Relaxed structures from a DFT study of these cases:
- H2 adsorbed on amorphous SiO2 with 4.1 OH per nm², carrying the product of O-H* + Mo(PhEt)2 → O-Mo(PhEt)(PhEt·H)*
- the reaction Mo(PhEt)(PhEt·H)* + H2 → MoH(PhEt)* + PhEt·H2 on amorphous SiO2 with 4.1 OH per nm², carrying the product of O-H* + Mo(PhEt)2 → O-Mo(PhEt)(PhEt·H)*
- the reaction Mo(PhEt)(PhEt·H)* + H2 → Mo(PhEt·H)(H2)* + PhEt (with the co-reactant's H-H bond parted) on amorphous SiO2 with 4.1 OH per nm², carrying the product of O-H* + Mo(PhEt)2 → O-Mo(PhEt)(PhEt·H)*
- the reaction Mo(PhEt)(PhEt·H)* + H2 → MoH(PhEt)(PhEt·H)* + H* (with that H on an atom that held the fragment) on amorphous SiO2 with 4.1 OH per nm², carrying the product of O-H* + Mo(PhEt)2 → O-Mo(PhEt)(PhEt·H)*

They can include metastable forms and reference structures, such as a clean host or a free molecule. Learned potentials proposed many of the starting structures, and made any amorphous part.

A slab (C16H32MoO60Si29), relaxed in r2SCAN+rVV10 with the first 34 atoms held:
138
Lattice="12.0481 0 0 -0.1842 12.0409 0 0 0 30" pbc="T T F"
H 6.495 8.504 6
H 1.397 2.37 6.221
H 5.891 4.253 6.189
H 11.44 11.547 6.236
O 0.269 11.59 6.618
O 0.771 2.226 6.933
O 8.161 3.645 7.092
H 10.634 4.226 7.212
Si 6.606 3.958 7.436
Si 6.571 8.685 7.449
Si 0.771 0.764 7.654
O 7.192 10.182 7.744
H 2.94 4.14 7.884
Si 9.444 3.98 8.027
O 5.941 2.668 8.148
O 7.549 7.546 8.092
O 5.076 8.57 8.086
O 2.237 0.405 8.21
O 6.488 5.182 8.481
O 9.145 0.083 8.704
O 11.695 0.874 8.784
O 9.067 5.368 8.81
O 3.884 10.753 8.875
O 9.703 2.679 8.951
Si 7.654 6.183 8.968
Si 7.948 10.878 9
Si 3.326 0.06 9.346
Si 10.2 1.178 9.301
Si 4.285 9.267 9.312
O 8.806 9.659 9.647
O 2.968 8.441 9.835
O 6.863 11.426 10.101
O 5.329 9.28 10.562
O 2.308 11.819 10.685
Si 3.027 4.3 9.332
O 3.03 5.895 9.462
O 4.467 1.164 9.659
Si 5.363 2.509 9.657
O 4.395 3.747 9.994
O 1.824 3.598 10.159
O 7.322 6.419 10.536
Si 2.849 7.021 10.576
O 6.556 2.59 10.756
O 10.365 1.101 10.902
Si 9.19 9.474 11.222
O 1.404 6.779 11.273
O 11.748 3.289 11.537
O 10.657 10.029 11.545
O 4.13 7.035 11.587
O 9.057 3.188 11.725
Si 1.314 3.327 11.676
O 9.005 7.957 11.711
Si 7.106 11.494 11.701
Si 7.636 2.429 11.949
Si 10.468 2.382 11.901
Si 4.966 8.402 11.915
O 7.989 0.854 12.047
Si 7.664 7.074 11.969
Si 2.002 0.287 12.14
O 8.15 10.342 12.107
O 1.96 1.922 12.218
O 0.323 11.807 12.397
O 6.41 7.985 12.496
O 1.707 4.587 12.648
O 5.85 11.343 12.708
Si 1.178 6.135 12.756
O 3.99 9.268 12.864
Si 11.378 10.634 12.862
O 7.95 6.032 13.163
O 2.764 11.632 13.267
O 10.713 1.883 13.406
O 7.093 2.807 13.413
O 11.726 6.146 13.372
O 0.162 9.382 13.459
H 4.578 2.691 13.644
O 1.955 7.231 13.69
O 10.297 11.326 13.89
H 5.678 4.856 14.048
Si 3.374 10.287 13.96
C 4.24 3.328 14.449
Si 1.147 8.479 14.388
H 8.007 10.408 14.428
Si 5.954 11.313 14.357
Si 10.254 0.797 14.508
C 4.821 4.583 14.653
Si 8.29 6.393 14.734
O 9.725 7.168 14.748
Si 7.295 1.994 14.829
O 6.224 0.779 14.887
O 8.736 1.208 14.906
Si 11.218 6.57 14.887
O 2.286 9.512 14.888
O 7.145 10.32 14.852
O 4.575 10.718 14.939
H 7.071 8.262 15.141
H 2.79 1.894 15.228
C 3.264 2.857 15.369
O 7.144 7.329 15.385
O 0.177 7.738 15.456
O 8.518 5.06 15.6
O 11.2 0.849 15.82
H 7.855 4.328 15.778
C 4.505 5.382 15.799
O 11.257 5.304 15.892
O 7.004 3.042 15.989
H 10.365 4.931 16.017
H 5.002 6.329 15.963
C 2.726 3.802 16.299
H 11.011 1.534 16.466
Mo 5.028 3.42 16.624
C 3.349 5.027 16.568
H 1.905 3.489 16.93
H 2.482 6.886 17.049
H 9.181 2.471 17.126
H 4.299 0.418 17.294
C 2.841 6.005 17.593
H 0.834 5.254 17.918
C 4.571 0.9 18.243
C 9.191 2.772 18.173
H 8.908 3.825 18.201
H 3.694 6.352 18.186
C 3.992 2.301 18.302
H 2.916 2.333 18.399
C 6.052 0.851 18.46
C 1.725 5.501 18.497
H 6.336 11.913 18.509
C 6.783 1.959 18.648
H 10.208 2.695 18.566
C 6.133 3.281 18.617
C 4.738 3.392 18.824
H 6.755 4.145 18.828
H 8.573 0.854 18.945
H 4.074 0.288 19.013
C 8.247 1.896 18.999
H 2.025 4.616 19.063
H 1.448 6.274 19.214
H 4.276 4.261 19.273
H 8.342 2.196 20.051

A slab (C8H22MoO60Si29), relaxed in r2SCAN+rVV10 with the first 34 atoms held:
120
Lattice="12.0481 0 0 -0.1842 12.0409 0 0 0 30" pbc="T T F"
H 6.495 8.504 6
H 1.397 2.37 6.221
H 5.891 4.253 6.189
H 11.44 11.547 6.236
O 0.269 11.59 6.618
O 0.771 2.226 6.933
O 8.161 3.645 7.092
H 10.634 4.226 7.212
Si 6.606 3.958 7.436
Si 6.571 8.685 7.449
Si 0.771 0.764 7.654
O 7.192 10.182 7.744
H 2.94 4.14 7.884
Si 9.444 3.98 8.027
O 5.941 2.668 8.148
O 7.549 7.546 8.092
O 5.076 8.57 8.086
O 2.237 0.405 8.21
O 6.488 5.182 8.481
O 9.145 0.083 8.704
O 11.695 0.874 8.784
O 9.067 5.368 8.81
O 3.884 10.753 8.875
O 9.703 2.679 8.951
Si 7.654 6.183 8.968
Si 7.948 10.878 9
Si 3.326 0.06 9.346
Si 10.2 1.178 9.301
Si 4.285 9.267 9.312
O 8.806 9.659 9.647
O 2.968 8.441 9.835
O 6.863 11.426 10.101
O 5.329 9.28 10.562
O 2.308 11.819 10.685
Si 3.017 4.296 9.33
O 3.014 5.891 9.463
O 4.469 1.165 9.659
Si 5.363 2.513 9.666
O 4.388 3.748 9.993
O 1.812 3.582 10.147
O 7.315 6.424 10.532
Si 2.843 7.021 10.574
O 6.524 2.604 10.808
O 10.342 1.091 10.903
Si 9.196 9.471 11.218
O 1.396 6.792 11.267
O 11.732 3.27 11.529
O 10.67 10.014 11.526
O 4.129 7.027 11.58
O 9.037 3.184 11.73
Si 1.298 3.317 11.663
O 8.997 7.958 11.713
Si 7.104 11.485 11.701
Si 10.448 2.374 11.899
Si 4.959 8.4 11.91
Si 7.617 2.434 11.995
Si 7.655 7.075 11.967
Si 2.003 0.285 12.14
O 7.953 0.854 12.077
O 8.17 10.355 12.104
O 1.958 1.922 12.219
O 0.321 11.807 12.386
O 6.401 7.985 12.497
O 1.686 4.587 12.622
Si 1.162 6.135 12.743
O 5.847 11.291 12.696
Si 11.398 10.611 12.842
O 3.965 9.256 12.85
O 7.94 6.02 13.145
O 11.709 6.154 13.349
O 2.76 11.627 13.27
O 10.685 1.87 13.402
O 0.196 9.365 13.419
O 7.154 2.795 13.502
H 4.35 3.757 13.478
O 1.952 7.21 13.689
O 10.319 11.285 13.884
Si 3.362 10.272 13.957
Si 5.958 11.252 14.342
Si 1.149 8.463 14.383
H 8.011 10.347 14.411
Si 10.304 0.754 14.502
C 4.042 3.957 14.496
H 4.762 6.021 14.521
Si 8.276 6.366 14.717
O 9.707 7.146 14.741
O 7.149 10.263 14.838
O 6.245 0.723 14.867
Si 7.359 1.896 14.862
H 3.348 1.959 14.864
Si 11.208 6.565 14.872
O 2.282 9.499 14.89
O 4.577 10.68 14.929
O 8.786 1.116 14.954
C 4.262 5.24 15.077
H 7.069 8.216 15.198
C 3.36 2.971 15.261
O 7.122 7.269 15.389
O 0.152 7.745 15.435
O 8.556 5.005 15.543
O 11.317 0.816 15.76
H 7.855 4.389 15.822
O 11.277 5.291 15.861
H 2.188 0.465 16.034
H 10.396 4.91 16.008
O 7.014 2.833 16.129
H 11.373 1.636 16.253
Mo 5.245 3.667 16.276
C 3.78 5.484 16.386
C 3.107 3.131 16.649
H 3.757 0.412 16.855
H 4.017 6.432 16.851
C 2.695 0.632 16.987
H 5.8 5.049 17.073
C 3.316 4.431 17.201
C 2.485 2.052 17.492
H 1.409 2.261 17.564
H 2.102 11.952 17.695
H 3.099 4.607 18.245
H 2.877 2.152 18.508

A slab (C8H22MoO60Si29), relaxed in r2SCAN+rVV10 with the first 34 atoms held:
120
Lattice="12.0481 0 0 -0.1842 12.0409 0 0 0 30" pbc="T T F"
H 6.495 8.504 6
H 1.397 2.37 6.221
H 5.891 4.253 6.189
H 11.44 11.547 6.236
O 0.269 11.59 6.618
O 0.771 2.226 6.933
O 8.161 3.645 7.092
H 10.634 4.226 7.212
Si 6.606 3.958 7.436
Si 6.571 8.685 7.449
Si 0.771 0.764 7.654
O 7.192 10.182 7.744
H 2.94 4.14 7.884
Si 9.444 3.98 8.027
O 5.941 2.668 8.148
O 7.549 7.546 8.092
O 5.076 8.57 8.086
O 2.237 0.405 8.21
O 6.488 5.182 8.481
O 9.145 0.083 8.704
O 11.695 0.874 8.784
O 9.067 5.368 8.81
O 3.884 10.753 8.875
O 9.703 2.679 8.951
Si 7.654 6.183 8.968
Si 7.948 10.878 9
Si 3.326 0.06 9.346
Si 10.2 1.178 9.301
Si 4.285 9.267 9.312
O 8.806 9.659 9.647
O 2.968 8.441 9.835
O 6.863 11.426 10.101
O 5.329 9.28 10.562
O 2.308 11.819 10.685
Si 3.019 4.296 9.329
O 3.022 5.891 9.458
O 4.469 1.163 9.658
Si 5.361 2.511 9.661
O 4.389 3.746 9.995
O 1.813 3.583 10.144
O 7.323 6.417 10.538
Si 2.846 7.019 10.571
O 6.538 2.599 10.783
O 10.348 1.096 10.904
Si 9.198 9.472 11.218
O 1.399 6.783 11.261
O 11.734 3.278 11.531
O 10.669 10.021 11.533
O 4.132 7.027 11.577
O 9.04 3.182 11.747
Si 1.301 3.32 11.662
O 9.003 7.958 11.711
Si 7.105 11.486 11.702
Si 10.455 2.375 11.905
Si 4.96 8.399 11.91
Si 7.617 2.427 11.978
Si 7.662 7.076 11.971
Si 2.005 0.283 12.141
O 7.966 0.852 12.068
O 8.164 10.348 12.104
O 1.954 1.921 12.215
O 0.328 11.801 12.402
O 6.403 7.983 12.495
O 1.698 4.586 12.62
Si 1.178 6.137 12.744
O 5.854 11.31 12.708
O 3.975 9.26 12.85
Si 11.388 10.617 12.855
O 7.949 6.043 13.171
O 2.779 11.632 13.261
O 10.707 1.87 13.407
H 4.775 4.098 13.353
O 11.732 6.145 13.364
O 0.173 9.367 13.446
O 7.092 2.789 13.463
O 1.963 7.229 13.672
O 10.296 11.302 13.877
Si 3.375 10.28 13.957
C 4.259 4.33 14.281
Si 1.16 8.471 14.384
H 8.024 10.367 14.394
Si 5.967 11.263 14.355
Si 10.281 0.769 14.507
H 3.442 2.321 14.461
H 5.259 6.255 14.493
Si 8.314 6.416 14.734
O 9.752 7.174 14.742
Si 7.322 1.927 14.845
O 7.17 10.278 14.837
O 6.253 0.724 14.901
O 8.769 1.182 14.941
C 3.589 3.274 14.948
Si 11.242 6.565 14.887
O 2.286 9.515 14.883
O 4.589 10.678 14.934
C 4.625 5.515 14.957
H 7.15 8.305 15.213
O 7.189 7.356 15.404
O 0.194 7.735 15.452
H 2.228 0.819 15.563
O 8.571 5.067 15.582
O 11.259 0.793 15.79
H 7.9 4.378 15.761
O 11.292 5.294 15.88
O 6.991 2.969 16.031
H 10.404 4.928 16.027
C 3.022 3.521 16.242
C 4.066 5.76 16.248
Mo 5.235 3.842 16.263
H 11.222 1.545 16.384
C 2.499 1.047 16.595
H 3.563 0.835 16.724
H 1.133 2.713 16.721
C 3.16 4.824 16.786
H 4.3 6.675 16.772
C 2.184 2.493 16.95
H 1.932 0.364 17.228
H 2.777 4.993 17.785
H 4.841 3.964 17.906
H 2.301 2.648 18.026

A slab (C16H34MoO60Si29), relaxed in r2SCAN+rVV10 with the first 34 atoms held:
140
Lattice="12.0481 0 0 -0.1842 12.0409 0 0 0 30" pbc="T T F"
H 6.495 8.504 6
H 1.397 2.37 6.221
H 5.891 4.253 6.189
H 11.44 11.547 6.236
O 0.269 11.59 6.618
O 0.771 2.226 6.933
O 8.161 3.645 7.092
H 10.634 4.226 7.212
Si 6.606 3.958 7.436
Si 6.571 8.685 7.449
Si 0.771 0.764 7.654
O 7.192 10.182 7.744
H 2.94 4.14 7.884
Si 9.444 3.98 8.027
O 5.941 2.668 8.148
O 7.549 7.546 8.092
O 5.076 8.57 8.086
O 2.237 0.405 8.21
O 6.488 5.182 8.481
O 9.145 0.083 8.704
O 11.695 0.874 8.784
O 9.067 5.368 8.81
O 3.884 10.753 8.875
O 9.703 2.679 8.951
Si 7.654 6.183 8.968
Si 7.948 10.878 9
Si 3.326 0.06 9.346
Si 10.2 1.178 9.301
Si 4.285 9.267 9.312
O 8.806 9.659 9.647
O 2.968 8.441 9.835
O 6.863 11.426 10.101
O 5.329 9.28 10.562
O 2.308 11.819 10.685
Si 3.032 4.3 9.331
O 3.047 5.896 9.452
O 4.468 1.162 9.658
Si 5.366 2.506 9.659
O 4.398 3.744 9.996
O 1.826 3.608 10.165
O 7.316 6.426 10.532
Si 2.855 7.017 10.568
O 6.556 2.583 10.762
O 10.37 1.102 10.903
Si 9.187 9.475 11.222
O 1.406 6.765 11.254
O 10.651 10.036 11.547
O 11.754 3.284 11.55
O 4.13 7.034 11.586
O 9.059 3.191 11.708
Si 1.32 3.327 11.681
O 9.005 7.957 11.711
Si 7.104 11.496 11.701
Si 10.467 2.383 11.902
Si 4.967 8.401 11.914
O 7.997 0.851 12.048
Si 7.643 2.427 11.951
Si 7.663 7.075 11.964
Si 1.999 0.287 12.14
O 8.14 10.337 12.107
O 1.969 1.923 12.221
O 0.315 11.819 12.399
O 6.408 7.982 12.5
O 1.711 4.589 12.657
Si 1.175 6.136 12.741
O 5.845 11.351 12.704
O 3.991 9.263 12.866
Si 11.365 10.648 12.864
O 7.945 6.018 13.142
O 11.719 6.15 13.346
O 2.755 11.623 13.266
O 10.683 1.892 13.415
O 7.122 2.808 13.419
O 0.148 9.4 13.472
O 1.942 7.244 13.667
H 4.976 2.942 13.809
O 10.273 11.337 13.884
Si 3.368 10.282 13.959
H 5.574 5.326 14.059
Si 1.135 8.483 14.382
H 7.995 10.414 14.417
Si 5.944 11.326 14.354
Si 10.223 0.802 14.514
C 4.431 3.54 14.523
C 4.797 4.898 14.676
Si 8.291 6.34 14.718
O 9.714 7.142 14.74
O 6.198 0.793 14.883
O 8.716 1.215 14.944
Si 7.273 2.009 14.855
Si 11.213 6.559 14.864
O 2.284 9.503 14.889
O 7.137 10.338 14.853
O 4.569 10.719 14.936
H 7.076 8.196 15.149
H 3.269 1.85 15.224
C 3.517 2.894 15.366
O 7.143 7.263 15.395
O 0.168 7.725 15.442
O 8.537 4.985 15.542
C 4.138 5.68 15.65
H 7.84 4.261 15.727
H 4.356 6.734 15.747
O 11.189 0.832 15.815
O 11.261 5.282 15.856
O 6.955 3.068 15.983
H 10.37 4.895 15.951
H 0.867 2.931 16.261
C 2.805 3.684 16.319
C 3.08 5.074 16.382
H 11.044 1.533 16.453
Mo 5.051 3.93 16.758
C 1.644 3.036 17.028
H 2.556 5.673 17.116
H 1.933 2.016 17.299
H 3.799 12.022 17.288
H 6.033 7.259 17.678
H 7.568 5.378 17.854
H 3.459 11.971 17.948
H 0.713 4.765 17.957
H 7.893 2.949 18.176
C 1.046 3.762 18.224
C 6.768 4.755 18.24
H 4.357 7.117 18.206
H 5.905 1.507 18.392
C 5.556 5.373 18.528
C 5.39 6.864 18.467
C 5.833 2.577 18.551
H 0.168 3.221 18.582
C 4.586 3.119 18.847
C 7.084 3.382 18.765
C 4.448 4.539 18.863
H 3.71 2.496 18.971
H 1.741 3.827 19.061
H 3.499 4.995 19.101
H 7.417 3.39 19.817
C 5.749 7.504 19.809
H 5.625 8.587 19.765
H 6.786 7.291 20.073
H 5.114 7.123 20.612

A slab (C16H34MoO60Si29), relaxed in r2SCAN+rVV10 with the first 34 atoms held:
140
Lattice="12.0481 0 0 -0.1842 12.0409 0 0 0 30" pbc="T T F"
H 6.495 8.504 6
H 1.397 2.37 6.221
H 5.891 4.253 6.189
H 11.44 11.547 6.236
O 0.269 11.59 6.618
O 0.771 2.226 6.933
O 8.161 3.645 7.092
H 10.634 4.226 7.212
Si 6.606 3.958 7.436
Si 6.571 8.685 7.449
Si 0.771 0.764 7.654
O 7.192 10.182 7.744
H 2.94 4.14 7.884
Si 9.444 3.98 8.027
O 5.941 2.668 8.148
O 7.549 7.546 8.092
O 5.076 8.57 8.086
O 2.237 0.405 8.21
O 6.488 5.182 8.481
O 9.145 0.083 8.704
O 11.695 0.874 8.784
O 9.067 5.368 8.81
O 3.884 10.753 8.875
O 9.703 2.679 8.951
Si 7.654 6.183 8.968
Si 7.948 10.878 9
Si 3.326 0.06 9.346
Si 10.2 1.178 9.301
Si 4.285 9.267 9.312
O 8.806 9.659 9.647
O 2.968 8.441 9.835
O 6.863 11.426 10.101
O 5.329 9.28 10.562
O 2.308 11.819 10.685
Si 3.012 4.291 9.33
O 3.005 5.885 9.474
O 4.471 1.162 9.66
Si 5.364 2.513 9.667
O 4.38 3.742 9.994
O 1.799 3.572 10.132
O 7.304 6.434 10.525
Si 2.845 7.024 10.578
O 6.528 2.61 10.805
O 10.345 1.093 10.903
Si 9.193 9.469 11.216
O 1.399 6.809 11.279
O 11.721 3.273 11.541
O 10.674 10 11.505
Si 1.287 3.315 11.65
O 4.131 7.033 11.583
O 8.997 7.956 11.713
Si 7.104 11.488 11.706
O 9.035 3.174 11.784
Si 10.447 2.36 11.919
Si 4.963 8.402 11.915
Si 7.604 2.426 12.01
Si 7.655 7.075 11.96
Si 2.002 0.284 12.136
O 7.968 0.853 12.052
O 8.165 10.348 12.106
O 1.947 1.922 12.211
O 0.324 11.796 12.369
O 6.404 7.981 12.509
O 1.691 4.586 12.6
Si 1.172 6.132 12.744
O 5.859 11.326 12.727
Si 11.415 10.587 12.815
O 3.978 9.267 12.855
O 7.945 5.993 13.111
O 2.757 11.632 13.269
O 10.727 1.827 13.409
O 11.719 6.15 13.351
O 0.23 9.339 13.369
O 7.088 2.758 13.504
H 4.157 3.226 13.566
O 1.967 7.185 13.712
O 10.343 11.242 13.868
Si 3.365 10.284 13.957
Si 1.164 8.46 14.369
H 7.979 10.316 14.432
Si 5.954 11.277 14.378
Si 10.288 0.704 14.485
C 3.919 3.625 14.547
H 5.577 4.997 14.505
Si 8.328 6.25 14.684
O 9.707 7.119 14.73
H 2.134 2.448 14.771
O 8.759 1.05 14.87
Si 7.355 1.897 14.891
Si 11.223 6.574 14.871
O 2.283 9.502 14.884
O 7.119 10.253 14.865
O 4.562 10.7 14.943
O 6.235 0.73 14.951
C 4.753 4.612 15.093
C 2.791 3.185 15.218
H 6.992 7.983 15.202
O 8.676 4.865 15.413
O 7.142 7.059 15.441
O 0.148 7.771 15.425
H 8.035 4.145 15.712
O 11.239 0.754 15.796
H 10.457 4.869 15.939
O 11.319 5.323 15.889
O 7.251 2.903 16.113
C 4.422 5.219 16.316
H 11.046 1.414 16.463
H 4.834 2.247 16.509
C 2.534 3.65 16.509
H 0.527 3.027 16.627
H 4.871 6.161 16.593
H 1.948 1.004 17.087
C 3.362 4.646 17.057
H 5.052 1.889 17.256
C 1.388 3.094 17.297
Mo 5.734 3.555 17.416
H 7.99 5.557 17.744
C 1.714 1.716 17.879
H 6.219 7.196 17.897
H 3.062 5.098 17.995
H 1.116 3.789 18.094
H 8.818 3.235 18.211
C 7.394 4.836 18.292
H 0.869 1.321 18.447
H 2.575 1.776 18.547
C 5.801 6.748 18.802
H 4.712 6.852 18.75
C 8.065 3.619 18.903
C 6.192 5.3 18.863
H 7.167 1.552 18.953
C 6.94 2.611 19.005
C 5.358 4.361 19.533
C 5.702 2.992 19.59
H 8.575 3.834 19.857
H 4.389 4.685 19.899
H 5.015 2.276 20.022
C 6.322 7.501 20.029
H 6.041 8.554 19.986
H 7.41 7.439 20.082
H 5.917 7.076 20.949

A slab (C16H32MoO60Si29), relaxed in r2SCAN+rVV10 with the first 34 atoms held:
138
Lattice="12.0481 0 0 -0.1842 12.0409 0 0 0 30" pbc="T T F"
H 6.495 8.504 6
H 1.397 2.37 6.221
H 5.891 4.253 6.189
H 11.44 11.547 6.236
O 0.269 11.59 6.618
O 0.771 2.226 6.933
O 8.161 3.645 7.092
H 10.634 4.226 7.212
Si 6.606 3.958 7.436
Si 6.571 8.685 7.449
Si 0.771 0.764 7.654
O 7.192 10.182 7.744
H 2.94 4.14 7.884
Si 9.444 3.98 8.027
O 5.941 2.668 8.148
O 7.549 7.546 8.092
O 5.076 8.57 8.086
O 2.237 0.405 8.21
O 6.488 5.182 8.481
O 9.145 0.083 8.704
O 11.695 0.874 8.784
O 9.067 5.368 8.81
O 3.884 10.753 8.875
O 9.703 2.679 8.951
Si 7.654 6.183 8.968
Si 7.948 10.878 9
Si 3.326 0.06 9.346
Si 10.2 1.178 9.301
Si 4.285 9.267 9.312
O 8.806 9.659 9.647
O 2.968 8.441 9.835
O 6.863 11.426 10.101
O 5.329 9.28 10.562
O 2.308 11.819 10.685
Si 3.031 4.3 9.331
O 3.045 5.896 9.454
O 4.468 1.162 9.658
Si 5.366 2.507 9.659
O 4.398 3.745 9.995
O 1.826 3.606 10.163
O 7.315 6.427 10.531
Si 2.853 7.018 10.57
O 6.554 2.585 10.763
O 10.371 1.103 10.902
Si 9.186 9.476 11.222
O 1.404 6.767 11.257
O 11.754 3.288 11.548
O 10.651 10.036 11.545
O 4.129 7.036 11.588
O 9.059 3.194 11.702
Si 1.321 3.328 11.68
O 9.004 7.958 11.712
Si 7.104 11.497 11.702
Si 10.467 2.387 11.898
Si 4.967 8.403 11.915
O 7.996 0.853 12.047
Si 7.644 2.43 11.951
Si 7.663 7.075 11.964
Si 1.999 0.289 12.139
O 8.141 10.338 12.108
O 1.968 1.924 12.22
O 0.314 11.82 12.398
O 6.408 7.98 12.501
O 1.715 4.589 12.654
Si 1.176 6.136 12.743
O 5.845 11.351 12.704
O 3.993 9.265 12.869
Si 11.365 10.649 12.862
O 7.947 6.014 13.138
O 2.753 11.625 13.267
O 10.681 1.896 13.41
O 7.128 2.813 13.42
O 11.723 6.143 13.354
O 0.148 9.402 13.471
O 1.942 7.246 13.668
H 4.985 2.89 13.812
O 10.272 11.337 13.882
H 5.446 5.312 14.027
Si 3.369 10.284 13.96
Si 1.135 8.485 14.382
H 7.992 10.409 14.419
Si 5.944 11.328 14.355
Si 10.225 0.804 14.508
C 4.422 3.46 14.534
C 4.712 4.839 14.665
Si 8.297 6.329 14.714
O 9.717 7.134 14.742
O 6.205 0.795 14.88
O 8.72 1.216 14.943
Si 7.279 2.011 14.855
Si 11.218 6.556 14.874
O 2.283 9.506 14.889
O 7.134 10.335 14.855
O 4.567 10.726 14.938
H 7.069 8.175 15.148
H 3.418 1.701 15.279
C 3.571 2.763 15.402
O 7.144 7.243 15.396
O 0.169 7.729 15.444
O 8.551 4.972 15.532
C 4.006 5.588 15.634
H 7.852 4.254 15.725
H 4.15 6.657 15.712
O 11.196 0.834 15.805
O 11.272 5.284 15.872
O 6.963 3.068 15.987
H 10.383 4.893 15.963
H 11.097 1.57 16.412
C 2.85 3.508 16.38
C 3.011 4.923 16.395
H 1.688 0.846 16.455
H 0.832 3.134 16.83
Mo 5.059 3.929 16.752
H 2.454 5.491 17.132
C 1.809 2.865 17.253
C 1.928 1.352 17.39
H 5.795 7.353 17.532
H 2.937 1.057 17.683
H 7.471 5.605 17.741
H 1.231 0.978 18.141
H 7.989 3.216 18.136
H 4.144 7.108 18.107
H 1.833 3.342 18.239
C 6.73 4.933 18.16
C 5.198 6.939 18.348
H 6.134 1.636 18.498
C 5.476 5.467 18.451
C 5.98 2.704 18.607
C 7.169 3.615 18.734
C 4.444 4.562 18.843
C 4.704 3.162 18.898
H 3.882 2.48 19.077
H 3.462 4.943 19.088
H 5.338 8.716 19.585
C 5.543 7.647 19.66
H 7.536 3.696 19.772
H 6.599 7.518 19.9
H 4.958 7.246 20.491

A slab (C16H32MoO60Si29), relaxed in r2SCAN+rVV10 with the first 34 atoms held:
138
Lattice="12.0481 0 0 -0.1842 12.0409 0 0 0 30" pbc="T T F"
H 6.495 8.504 6
H 1.397 2.37 6.221
H 5.891 4.253 6.189
H 11.44 11.547 6.236
O 0.269 11.59 6.618
O 0.771 2.226 6.933
O 8.161 3.645 7.092
H 10.634 4.226 7.212
Si 6.606 3.958 7.436
Si 6.571 8.685 7.449
Si 0.771 0.764 7.654
O 7.192 10.182 7.744
H 2.94 4.14 7.884
Si 9.444 3.98 8.027
O 5.941 2.668 8.148
O 7.549 7.546 8.092
O 5.076 8.57 8.086
O 2.237 0.405 8.21
O 6.488 5.182 8.481
O 9.145 0.083 8.704
O 11.695 0.874 8.784
O 9.067 5.368 8.81
O 3.884 10.753 8.875
O 9.703 2.679 8.951
Si 7.654 6.183 8.968
Si 7.948 10.878 9
Si 3.326 0.06 9.346
Si 10.2 1.178 9.301
Si 4.285 9.267 9.312
O 8.806 9.659 9.647
O 2.968 8.441 9.835
O 6.863 11.426 10.101
O 5.329 9.28 10.562
O 2.308 11.819 10.685
Si 3.031 4.3 9.331
O 3.043 5.896 9.455
O 4.468 1.163 9.658
Si 5.366 2.507 9.659
O 4.397 3.745 9.995
O 1.826 3.605 10.163
O 7.315 6.427 10.531
Si 2.853 7.018 10.571
O 6.553 2.586 10.764
O 10.37 1.103 10.902
Si 9.187 9.475 11.222
O 1.406 6.769 11.26
O 11.754 3.288 11.548
O 10.653 10.034 11.545
O 4.13 7.035 11.587
O 9.058 3.193 11.705
Si 1.32 3.327 11.68
O 9.004 7.957 11.711
Si 7.105 11.496 11.702
Si 10.467 2.387 11.898
Si 4.967 8.402 11.915
O 7.996 0.852 12.047
Si 7.643 2.429 11.952
Si 7.663 7.074 11.964
Si 1.999 0.288 12.14
O 8.142 10.338 12.107
O 1.967 1.923 12.22
O 0.316 11.817 12.398
O 6.408 7.981 12.502
O 1.716 4.588 12.654
Si 1.178 6.134 12.745
O 5.846 11.349 12.705
O 3.992 9.264 12.868
Si 11.368 10.645 12.862
O 7.947 6.015 13.139
O 2.754 11.624 13.267
O 10.683 1.893 13.41
O 7.127 2.809 13.423
O 11.725 6.142 13.356
O 0.153 9.396 13.467
O 1.946 7.242 13.673
H 4.985 2.921 13.837
O 10.277 11.332 13.883
Si 3.37 10.283 13.96
H 5.452 5.34 14.085
Si 1.138 8.482 14.383
H 7.993 10.405 14.42
Si 5.945 11.324 14.356
Si 10.231 0.8 14.507
C 4.428 3.482 14.572
C 4.724 4.857 14.723
Si 8.299 6.326 14.715
O 9.719 7.133 14.743
O 6.207 0.791 14.883
O 8.724 1.206 14.94
Si 7.284 2.004 14.856
Si 11.22 6.555 14.875
O 2.284 9.505 14.889
O 7.134 10.331 14.855
O 4.568 10.723 14.938
H 7.069 8.169 15.154
H 3.424 1.714 15.297
C 3.583 2.773 15.437
O 7.146 7.238 15.401
O 0.169 7.73 15.445
O 8.557 4.968 15.528
H 7.861 4.248 15.724
C 4.028 5.593 15.709
O 11.204 0.833 15.802
H 4.176 6.66 15.802
O 11.274 5.284 15.874
O 6.977 3.059 15.992
H 10.386 4.891 15.962
H 11.121 1.582 16.396
C 2.878 3.504 16.438
H 1.698 0.847 16.476
C 3.042 4.918 16.472
Mo 5.091 3.913 16.791
H 0.863 3.134 16.91
H 2.496 5.475 17.226
C 1.844 2.85 17.313
C 1.954 1.334 17.418
H 5.85 7.318 17.607
H 2.965 1.026 17.691
H 7.52 5.558 17.766
H 8.035 3.164 18.127
H 1.265 0.95 18.171
C 6.782 4.884 18.187
H 4.209 7.075 18.209
H 1.887 3.307 18.308
C 5.266 6.896 18.428
H 6.183 1.586 18.506
C 5.536 5.421 18.505
C 6.033 2.653 18.625
C 7.226 3.559 18.742
C 4.762 3.113 18.933
C 4.506 4.515 18.898
H 3.94 2.431 19.11
H 3.528 4.895 19.161
C 5.639 7.582 19.743
H 5.441 8.654 19.688
H 7.61 3.628 19.774
H 6.699 7.443 19.963
H 5.067 7.174 20.579
